Relaxed structures: R-3 In6WO12(12-3-1) on P63/mmc MoTe2(0001)

1 cell of In6WO12(12-3-1) on 7 of MoTe2(0001), with [1-10-1] along [1-100]; the film is strained by −1.2% and −2.8% in the plane and +2.4% along its normal. The learned potential PET-MAD placed the film on the substrate, for up to three pairs of terminations. DFT then relaxed up to 6 Å on each side of the interface, with the rest of the substrate held and the rest of the film rigid, and the same atoms of each slab alone.

The interface (42 In, 28 Mo, 84 O, 56 Te and 7 W atoms), relaxed in r2SCAN+rVV10:
217
Lattice="0 6.1415 0 -12.4104 -3.0708 0 0 0 61.44" pbc="T T F"
Te -10.642 -2.047 6.915
Te -8.87 1.024 6.915
Te -5.324 1.024 6.915
Te -1.778 1.024 6.915
Te -7.097 4.094 6.915
Te -3.551 4.094 6.915
Te -0.005 4.094 6.915
Mo -8.872 -1.023 8.705
Mo -5.326 -1.023 8.705
Mo -10.644 2.048 8.705
Mo -7.099 2.048 8.705
Mo -3.553 2.048 8.705
Mo -0.007 2.048 8.705
Mo -1.78 5.119 8.705
Te -10.643 -2.047 10.499
Te -8.87 1.023 10.499
Te -5.325 1.024 10.499
Te -1.779 1.024 10.499
Te -7.098 4.094 10.499
Te -3.552 4.094 10.499
Te -0.006 4.094 10.499
Te -8.865 -1.024 13.977
Te -5.319 -1.024 13.977
Te -10.637 2.047 13.977
Te -7.092 2.047 13.977
Te -3.546 2.047 13.977
Te 0 2.047 13.977
Te -1.773 5.118 13.977
Mo -10.637 -2.047 15.772
Mo -8.865 1.024 15.772
Mo -5.319 1.024 15.772
Mo -1.773 1.024 15.772
Mo -7.092 4.094 15.772
Mo -3.546 4.094 15.772
Mo 0 4.094 15.772
Te -8.865 -1.024 17.567
Te -5.319 -1.024 17.567
Te -10.637 2.047 17.567
Te -7.092 2.047 17.567
Te -3.546 2.047 17.567
Te 0 2.047 17.567
Te -1.773 5.118 17.567
Te -10.637 -2.047 21.096
Te -8.865 1.024 21.096
Te -5.319 1.024 21.096
Te -1.773 1.024 21.096
Te -7.092 4.094 21.096
Te -3.546 4.094 21.096
Te 0 4.094 21.096
Mo -8.865 -1.024 22.892
Mo -5.319 -1.024 22.892
Mo -10.637 2.047 22.892
Mo -7.092 2.047 22.892
Mo -3.546 2.047 22.892
Mo 0 2.047 22.892
Mo -1.773 5.118 22.892
Te -10.637 -2.047 24.687
Te -8.865 1.024 24.687
Te -5.319 1.024 24.687
Te -1.773 1.024 24.687
Te -7.092 4.094 24.687
Te -3.546 4.094 24.687
Te 0 4.094 24.687
Te -8.883 -1.019 28.175
Te -5.323 -1.007 28.2
Te -7.094 2.048 28.171
Te -10.666 2.054 28.174
Te -3.571 2.062 28.211
Te -0.04 2.056 28.18
Te -1.805 5.131 28.195
Mo -10.675 -2.035 29.966
Mo -8.874 1.043 29.962
Mo -5.344 1.037 30.006
Mo -1.798 1.031 29.995
Mo -7.101 4.088 29.962
Mo -3.56 4.109 30.007
Mo -0.032 4.101 29.976
Te -8.881 -1.02 31.715
Te -10.655 2.057 31.73
Te -5.354 -1.029 31.776
Te -7.127 2.063 31.771
Te -3.562 2.064 31.787
Te -0.026 2.061 31.765
Te -1.784 5.131 31.795
O -10.64 -0.113 34.17
O -9.092 3.017 34.321
O -7.166 0.176 34.446
O -12.223 3.074 34.596
O -4.255 0.475 34.811
O -5.379 2.88 34.817
In -8.915 -1.019 34.996
In -5.648 -1.112 35.119
In -10.655 1.804 35.12
O -3.076 3.897 35.107
O -1.927 1.474 35.213
In -12.161 -1.12 35.273
In -7.461 2.075 35.34
W -3.697 2.117 35.341
In -1.572 5.325 35.324
O -0.121 3.847 36.008
O -7.388 4.136 36.073
O -9.114 0.965 36.322
O -10.366 -1.665 36.507
O -5.197 -0.939 37.206
O -3.879 2.037 37.15
O -1.914 5.393 37.424
O -6.869 1.947 37.554
O -0.147 1.671 37.837
O -11.291 2.357 37.89
In -0.232 3.838 38.143
In -6.909 3.995 38.108
In -3.614 4.298 38.175
W -10.687 -2.114 38.282
In -8.826 1.13 38.369
In -5.506 0.831 38.542
In -2.041 1.064 38.468
O -8.948 3.42 38.586
O -10.411 -0.245 38.849
O -2.17 3.115 39.006
O -7.281 -0.328 39.051
O -3.771 0.046 39.336
O -5.158 3.409 39.405
O -11.066 -2.358 40.186
O -0.032 4.144 40.236
O -8.95 1.319 40.535
O -1.61 0.972 40.588
O -5.942 1.305 40.79
O -7.244 3.727 41.027
In -10.764 0.168 41.067
In -7.444 -0.17 41.174
In -1.664 2.995 41.157
W -5.47 3.072 41.295
In -3.497 0.17 41.419
In -9.278 3.151 41.434
In -0.177 5.977 41.525
O -3.699 2.416 41.568
O -5.005 4.843 41.802
O -9.333 -0.967 42.007
O -1.99 4.825 42.058
O -12.285 -0.707 42.409
O -10.909 2 42.358
O -7.151 0.034 43.241
O -5.774 2.744 43.191
O -3.659 0.279 43.54
O -8.729 3.003 43.594
O -0.651 0.266 43.796
O -1.952 2.688 44.033
In -5.473 -0.872 44.073
In -8.783 -1.115 44.163
In -2.153 4.933 44.18
W -0.178 2.033 44.301
In -3.987 2.111 44.44
In -10.616 2.202 44.425
In -7.296 1.867 44.531
O -10.819 -1.694 44.573
O -12.124 0.733 44.808
O -4.041 4.135 45.013
O -9.109 0.715 45.064
O -5.618 0.961 45.364
O -6.994 4.395 45.414
O -0.483 1.705 46.197
O -1.86 5.136 46.247
O -10.778 2.311 46.546
O -3.438 1.964 46.6
O -7.77 2.297 46.802
O -9.071 -1.422 47.038
In -0.181 4.23 47.078
In -9.272 0.822 47.186
In -3.492 3.987 47.168
W -7.297 4.064 47.307
In -11.106 -1.999 47.446
In -5.324 1.162 47.431
In -2.005 0.827 47.536
O -5.527 3.408 47.579
O -6.833 -0.306 47.813
O -11.161 0.025 48.018
O -3.818 -0.325 48.069
O -0.327 -0.079 48.37
O -1.702 3.356 48.42
O -7.598 3.747 49.212
O -8.995 0.927 49.273
O -10.603 -2.111 49.597
O -5.483 1.323 49.565
O -2.341 1.238 49.765
O -3.827 3.732 50.02
In -10.75 -0.059 50.123
In -7.249 0.148 50.053
In -3.929 -0.119 50.264
W -2.095 3.126 50.327
In -9.148 2.83 50.383
In -0.159 0.263 50.459
In -5.851 3.147 50.513
O -1.455 4.771 50.691
O -0.205 2.408 50.807
O -5.899 -0.945 51.088
O -10.838 1.764 51.165
O -7.577 1.925 51.394
O -8.894 -1.101 51.501
O -2.415 2.657 52.095
O -3.633 0.005 52.323
O -5.358 2.992 52.549
O -0.276 0.235 52.606
In -11.261 1.82 53.226
W -9.085 -1.159 53.303
In -5.285 -1.097 53.309
In -0.627 2.14 53.336
O -10.833 -0.411 53.418
In -7.063 2.024 53.451
O -9.82 3.286 53.63
In -2.139 5.367 53.643
In -3.825 2.031 53.679
O -7.425 4.154 53.825
O -8.463 0.454 53.875
O -0.556 4.08 54.059
O -5.559 0.812 54.202
O -3.691 4.106 54.344
O -2.107 1.155 54.5

The strained slab of R-3 In6WO12(12-3-1) alone (42 In, 84 O and 7 W atoms), relaxed in r2SCAN+rVV10:
133
Lattice="0 6.1415 0 -12.4104 -3.0708 0 0 0 33.6" pbc="T T F"
O -10.659 -0.153 6.614
O -9.073 3.024 6.766
O -7.186 0.168 6.92
O -12.231 3.051 7.054
O -4.284 0.525 7.268
O -5.35 2.956 7.307
In -8.936 -1.038 7.434
In -10.63 1.78 7.474
O -2.995 3.865 7.548
In -5.686 -1.062 7.662
O -1.937 1.426 7.748
In -12.147 -1.145 7.757
In -7.473 2.081 7.801
W -3.695 2.136 7.852
In -1.524 5.312 7.892
O -0.089 3.823 8.508
O -7.414 4.143 8.568
O -9.13 0.978 8.781
O -10.366 -1.686 8.998
O -5.193 -0.938 9.719
O -3.897 2.059 9.652
O -6.875 1.933 10.032
O -1.917 5.367 9.958
O -0.153 1.645 10.329
O -11.306 2.348 10.41
In -0.208 3.8 10.646
In -6.926 3.982 10.599
In -3.622 4.291 10.71
W -10.69 -2.134 10.772
In -8.844 1.116 10.838
In -2.04 1.05 10.978
In -5.524 0.832 11.052
O -8.953 3.403 11.089
O -10.427 -0.251 11.335
O -7.294 -0.337 11.544
O -2.17 3.097 11.51
O -3.782 0.047 11.837
O -5.175 3.396 11.899
O -11.071 -2.367 12.685
O -0.037 4.135 12.735
O -8.956 1.309 13.033
O -1.615 0.963 13.087
O -5.947 1.296 13.289
O -7.249 3.718 13.526
In -10.769 0.158 13.566
In -7.45 -0.179 13.673
In -1.669 2.986 13.656
W -5.475 3.063 13.794
In -3.502 0.161 13.918
In -9.284 3.141 13.933
In -0.183 5.967 14.024
O -3.705 2.406 14.066
O -5.01 4.834 14.301
O -9.338 -0.976 14.506
O -1.995 4.815 14.557
O -12.29 -0.716 14.908
O -10.915 1.991 14.857
O -7.157 0.025 15.74
O -5.78 2.735 15.69
O -3.664 0.27 16.039
O -8.734 2.994 16.093
O -0.656 0.256 16.295
O -1.958 2.678 16.532
In -5.478 -0.881 16.571
In -8.789 -1.125 16.661
In -2.158 4.923 16.679
W -0.184 2.023 16.8
In -3.992 2.102 16.939
In -10.621 2.192 16.924
In -7.302 1.857 17.029
O -10.824 -1.704 17.072
O -12.129 0.724 17.306
O -4.047 4.126 17.511
O -9.114 0.705 17.563
O -5.623 0.951 17.863
O -6.999 4.386 17.913
O -0.488 1.695 18.696
O -1.865 5.127 18.746
O -10.783 2.301 19.045
O -3.443 1.955 19.098
O -7.775 2.287 19.3
O -9.077 -1.432 19.537
In -0.187 4.221 19.577
In -9.277 0.813 19.684
In -3.497 3.978 19.667
W -7.303 4.055 19.805
In -11.111 -2.008 19.944
In -5.33 1.153 19.929
In -2.01 0.818 20.035
O -5.532 3.398 20.078
O -6.838 -0.316 20.312
O -11.166 0.016 20.517
O -3.823 -0.334 20.568
O -1.708 3.346 20.919
O -0.332 6.053 20.868
O -7.603 3.737 21.711
O -9 0.918 21.772
O -10.609 -2.121 22.095
O -5.489 1.313 22.064
O -2.347 1.229 22.264
O -3.832 3.723 22.519
In -10.755 -0.069 22.622
In -7.254 0.138 22.552
In -3.934 -0.129 22.763
W -2.1 3.116 22.826
In -9.153 2.821 22.882
In -0.164 0.254 22.958
In -5.856 3.137 23.012
O -1.461 4.762 23.19
O -0.21 2.399 23.306
O -5.904 -0.955 23.587
O -10.843 1.755 23.663
O -7.582 1.915 23.893
O -8.9 -1.11 24
O -2.421 2.648 24.594
O -3.639 -0.005 24.822
O -5.363 2.983 25.048
O -0.281 0.226 25.104
In -11.266 1.811 25.724
W -9.09 -1.168 25.802
In -5.29 -1.106 25.808
In -0.632 2.131 25.834
O -10.838 -0.421 25.917
In -7.068 2.014 25.95
O -9.826 3.277 26.129
In -2.144 5.357 26.141
In -3.83 2.021 26.178
O -7.431 4.145 26.323
O -8.469 0.445 26.374
O -0.562 4.071 26.557
O -5.564 0.802 26.701
O -3.696 4.097 26.843
O -2.113 1.145 26.999

The interface (42 In, 28 Mo, 84 O, 56 Te and 7 W atoms), relaxed in r2SCAN+rVV10:
217
Lattice="0 6.1415 0 -12.4104 -3.0708 0 0 0 61.44" pbc="T T F"
Te -10.642 -2.047 6.608
Te -8.87 1.024 6.608
Te -5.324 1.024 6.608
Te -1.778 1.024 6.608
Te -7.097 4.094 6.608
Te -3.551 4.094 6.608
Te -0.005 4.094 6.608
Mo -8.872 -1.023 8.398
Mo -5.326 -1.023 8.398
Mo -10.644 2.048 8.398
Mo -7.099 2.048 8.398
Mo -3.553 2.048 8.398
Mo -0.007 2.048 8.398
Mo -1.78 5.119 8.398
Te -10.643 -2.047 10.192
Te -8.87 1.023 10.192
Te -5.325 1.024 10.192
Te -1.779 1.024 10.192
Te -7.098 4.094 10.192
Te -3.552 4.094 10.192
Te -0.006 4.094 10.192
Te -8.865 -1.024 13.67
Te -5.319 -1.024 13.67
Te -10.637 2.047 13.67
Te -7.092 2.047 13.67
Te -3.546 2.047 13.67
Te 0 2.047 13.67
Te -1.773 5.118 13.67
Mo -10.637 -2.047 15.465
Mo -8.865 1.024 15.465
Mo -5.319 1.024 15.465
Mo -1.773 1.024 15.465
Mo -7.092 4.094 15.465
Mo -3.546 4.094 15.465
Mo 0 4.094 15.465
Te -8.865 -1.024 17.26
Te -5.319 -1.024 17.26
Te -10.637 2.047 17.26
Te -7.092 2.047 17.26
Te -3.546 2.047 17.26
Te 0 2.047 17.26
Te -1.773 5.118 17.26
Te -10.637 -2.047 20.789
Te -8.865 1.024 20.789
Te -5.319 1.024 20.789
Te -1.773 1.024 20.789
Te -7.092 4.094 20.789
Te -3.546 4.094 20.789
Te 0 4.094 20.789
Mo -8.865 -1.024 22.585
Mo -5.319 -1.024 22.585
Mo -10.637 2.047 22.585
Mo -7.092 2.047 22.585
Mo -3.546 2.047 22.585
Mo 0 2.047 22.585
Mo -1.773 5.118 22.585
Te -10.637 -2.047 24.38
Te -8.865 1.024 24.38
Te -5.319 1.024 24.38
Te -1.773 1.024 24.38
Te -7.092 4.094 24.38
Te -3.546 4.094 24.38
Te 0 4.094 24.38
Te -12.283 -0.992 27.908
Te -8.736 -1.007 27.883
Te -5.178 -0.999 27.9
Te -10.537 2.073 27.885
Te -6.974 2.067 27.895
Te -3.417 2.087 27.917
Te -1.653 5.143 27.917
Mo -10.499 -2.03 29.686
Mo -8.777 1.041 29.672
Mo -5.193 1.042 29.694
Mo -12.283 1.055 29.712
Mo -1.636 1.051 29.701
Mo -6.955 4.128 29.685
Mo -3.42 4.134 29.725
Te -7.003 2.059 31.42
Te -12.258 -1.013 31.482
Te -8.722 -0.999 31.47
Te -5.202 -0.982 31.513
Te -10.512 2.09 31.492
Te -3.41 2.066 31.476
Te -1.63 5.158 31.5
O -5.372 2.789 33.766
O -1.337 3.298 34.064
O -3.027 0.114 34.321
O -10.098 0.36 34.278
O -7.13 0.678 34.496
O -8.304 3.057 34.499
In -8.53 -0.963 34.886
In -11.992 -0.531 34.912
In -2.946 2.129 34.893
W -6.533 2.32 35.023
In -10.151 2.206 35.183
In -4.763 -0.617 35.272
In -1.564 5.127 35.324
O -6.411 4.321 35.543
O -10.585 -1.926 35.573
O -4.871 1.534 35.838
O -3.303 3.954 35.839
O -12.084 1.389 35.955
O -1.103 1.347 36.06
O -7.019 2.189 36.949
O -8.429 -0.717 36.973
O -9.889 2.203 37.305
O -4.853 -0.618 37.408
O -1.803 5.511 37.563
In -10.008 -1.891 37.839
In -6.713 4.408 37.803
O -3.101 1.855 37.867
In -3.389 4.082 37.948
W -1.377 1.187 38.041
In -5.203 1.296 38.114
In -11.813 1.445 38.114
O -11.979 -2.53 38.322
In -8.489 1.081 38.284
O -0.811 2.942 38.364
O -10.337 -0.067 38.775
O -5.254 3.283 38.793
O -6.83 0.159 39.075
O -8.227 3.597 39.146
O -1.671 0.874 39.92
O -3.049 4.306 39.97
O -4.626 1.134 40.322
O -11.967 1.48 40.269
O -8.958 1.466 40.524
O -10.26 -2.253 40.761
In -1.37 3.4 40.801
In -10.461 -0.008 40.908
In -4.681 3.156 40.891
W -8.486 3.234 41.029
In -12.294 -2.829 41.168
In -6.513 0.332 41.153
In -3.194 -0.003 41.259
O -6.716 2.577 41.302
O -8.021 -1.137 41.536
O -12.349 -0.806 41.741
O -5.006 -1.155 41.792
O -2.891 2.525 42.143
O -1.515 5.232 42.092
O -8.79 2.906 42.925
O -10.168 0.196 42.975
O -6.675 0.441 43.274
O -11.745 3.165 43.328
O -3.667 0.427 43.53
In -8.489 -0.71 43.806
O -4.968 2.849 43.767
In -11.8 -0.954 43.897
In -5.169 -1.048 43.914
W -3.195 2.194 44.035
In -7.003 2.273 44.174
In -1.222 5.434 44.159
O -1.424 1.538 44.307
In -10.313 2.028 44.265
O -2.73 3.965 44.542
O -7.058 4.297 44.747
O -12.125 0.876 44.798
O -10.01 -1.585 45.148
O -8.634 1.122 45.098
O -3.499 1.866 45.931
O -4.876 -0.844 45.981
O -6.454 2.126 46.334
O -1.384 5.543 46.28
O -10.786 2.458 46.536
O -12.088 -1.261 46.773
In -3.198 4.392 46.812
In -12.288 0.984 46.92
In -6.508 4.149 46.902
W -10.314 -1.916 47.041
In -1.712 1.233 47.18
In -8.341 1.324 47.165
In -5.021 0.989 47.27
O -8.543 3.569 47.313
O -9.849 -0.145 47.547
O -6.834 -0.163 47.803
O -1.766 3.257 47.752
O -3.343 0.083 48.103
O -4.719 3.517 48.154
O -10.58 -2.285 48.911
O -11.998 1.219 48.99
O -1.177 1.093 49.292
O -8.483 1.394 49.305
O -5.561 1.453 49.704
In -10.372 0.257 49.807
O -6.815 3.852 49.755
In -7.01 -0.111 49.939
In -1.143 3.087 49.977
W -5.008 3.215 50.011
In -2.992 0.292 50.137
In -8.818 3.232 50.194
In -12.1 -2.994 50.344
O -3.277 2.556 50.301
O -4.574 -1.123 50.507
O -8.925 -0.865 50.733
O -1.52 4.975 50.738
O -11.819 -0.839 51.095
O -10.412 2.09 51.101
O -5.35 3.07 51.995
O -6.74 -0.084 52.088
O -3.108 0.447 52.256
O -1.519 2.803 52.539
O -8.237 3.256 52.464
O -0.096 0.162 52.653
In -8.692 -0.866 52.843
In -4.856 -0.699 52.751
In -1.668 4.986 52.846
In -6.846 1.844 53.088
In -3.579 2.304 53.098
In -10.248 2.288 53.172
W -12.266 -0.992 53.299
O -10.451 -1.772 53.593
O -11.588 0.682 53.583
O -8.685 0.965 53.793
O -3.444 4.285 53.753
O -5.12 1.132 53.998
O -0.626 1.712 54.785

The strained slab of R-3 In6WO12(12-3-1) alone (42 In, 84 O and 7 W atoms), relaxed in r2SCAN+rVV10:
133
Lattice="0 6.1415 0 -12.4104 -3.0708 0 0 0 34.56" pbc="T T F"
O -5.693 2.708 6.561
O -1.208 3.279 7.334
O -10.047 0.379 7.537
O -2.88 0.123 7.582
O -7.16 0.662 7.744
O -8.288 3.111 7.743
W -6.474 2.33 8.042
In -8.493 -0.949 8.155
In -11.887 -0.5 8.229
In -2.751 2.105 8.229
In -4.657 -0.579 8.485
In -10.045 2.205 8.489
In -1.472 5.101 8.576
O -6.238 4.254 8.677
O -4.812 1.608 8.802
O -10.512 -1.919 8.862
O -3.222 3.957 9.075
O -11.998 1.42 9.242
O -0.975 1.357 9.339
O -8.328 -0.748 10.224
O -6.922 2.182 10.225
O -4.804 -0.567 10.586
O -9.818 2.209 10.597
O -1.747 5.528 10.813
O -3.056 1.841 11.028
In -6.637 4.339 10.986
In -9.925 -1.89 11.132
In -3.331 4.113 11.189
W -1.317 1.197 11.309
In -5.183 1.32 11.35
In -11.74 1.453 11.388
In -8.373 1.08 11.517
O -11.924 -2.512 11.581
O -0.78 2.966 11.633
O -10.261 -0.055 12.022
O -5.153 3.315 12.035
O -6.744 0.122 12.334
O -8.154 3.626 12.412
O -1.609 0.894 13.171
O -2.986 4.325 13.221
O -11.905 1.5 13.52
O -4.564 1.153 13.574
O -8.896 1.486 13.776
O -10.198 -2.233 14.013
In -4.618 3.176 14.142
In -1.308 3.42 14.052
In -10.399 0.011 14.16
W -8.424 3.253 14.281
In -12.232 -2.81 14.42
In -6.451 0.352 14.405
In -3.131 0.016 14.51
O -6.654 2.597 14.553
O -7.959 -1.117 14.787
O -4.944 -1.136 15.044
O -12.287 -0.786 14.992
O -1.453 5.252 15.344
O -2.829 2.545 15.394
O -10.105 0.215 16.227
O -8.728 2.925 16.177
O -6.613 0.46 16.526
O -11.683 3.185 16.579
O -3.605 0.447 16.782
O -4.906 2.869 17.018
In -11.737 -0.934 17.148
In -8.427 -0.691 17.058
In -5.107 -1.028 17.165
W -3.132 2.214 17.287
In -6.941 2.292 17.425
In -1.159 5.454 17.41
In -10.25 2.048 17.516
O -1.362 1.558 17.559
O -2.668 3.985 17.793
O -12.063 0.896 18.049
O -6.996 4.316 17.998
O -8.572 1.142 18.349
O -9.948 -1.565 18.4
O -4.814 -0.824 19.233
O -3.437 1.886 19.183
O -1.322 5.562 19.531
O -6.392 2.145 19.585
O -10.724 2.478 19.787
O -12.025 -1.241 20.024
In -3.135 4.411 20.064
In -12.226 1.003 20.171
In -6.446 4.168 20.154
W -10.251 -1.896 20.292
In -8.278 1.343 20.416
In -1.649 1.253 20.431
In -4.959 1.008 20.522
O -8.481 3.589 20.564
O -9.787 -0.125 20.799
O -1.704 3.277 21.004
O -6.772 -0.144 21.055
O -3.281 0.102 21.355
O -4.657 3.537 21.406
O -10.518 -2.265 22.163
O -11.935 1.238 22.242
O -1.115 1.113 22.543
O -8.421 1.414 22.556
O -5.498 1.473 22.955
O -6.753 3.872 23.006
In -10.31 0.277 23.058
In -6.948 -0.092 23.19
In -1.081 3.107 23.229
W -4.946 3.235 23.262
In -2.929 0.312 23.388
In -8.756 3.252 23.446
In -12.037 -2.974 23.596
O -3.215 2.576 23.552
O -4.512 -1.104 23.759
O -8.863 -0.845 23.984
O -1.457 4.995 23.99
O -11.757 -0.819 24.346
O -10.35 2.109 24.352
O -5.288 3.089 25.246
O -6.678 -0.064 25.34
O -3.046 0.467 25.507
O -8.174 3.276 25.716
O -1.457 2.822 25.79
O -0.034 0.182 25.905
In -4.794 -0.68 26.003
In -8.63 -0.846 26.095
In -1.606 5.005 26.097
In -6.784 1.863 26.34
In -3.517 2.323 26.349
In -10.186 2.308 26.424
W -12.204 -0.973 26.551
O -10.389 -1.753 26.844
O -11.526 0.702 26.834
O -8.623 0.985 27.044
O -3.382 4.304 27.005
O -5.058 1.152 27.249
O -0.564 1.731 28.036
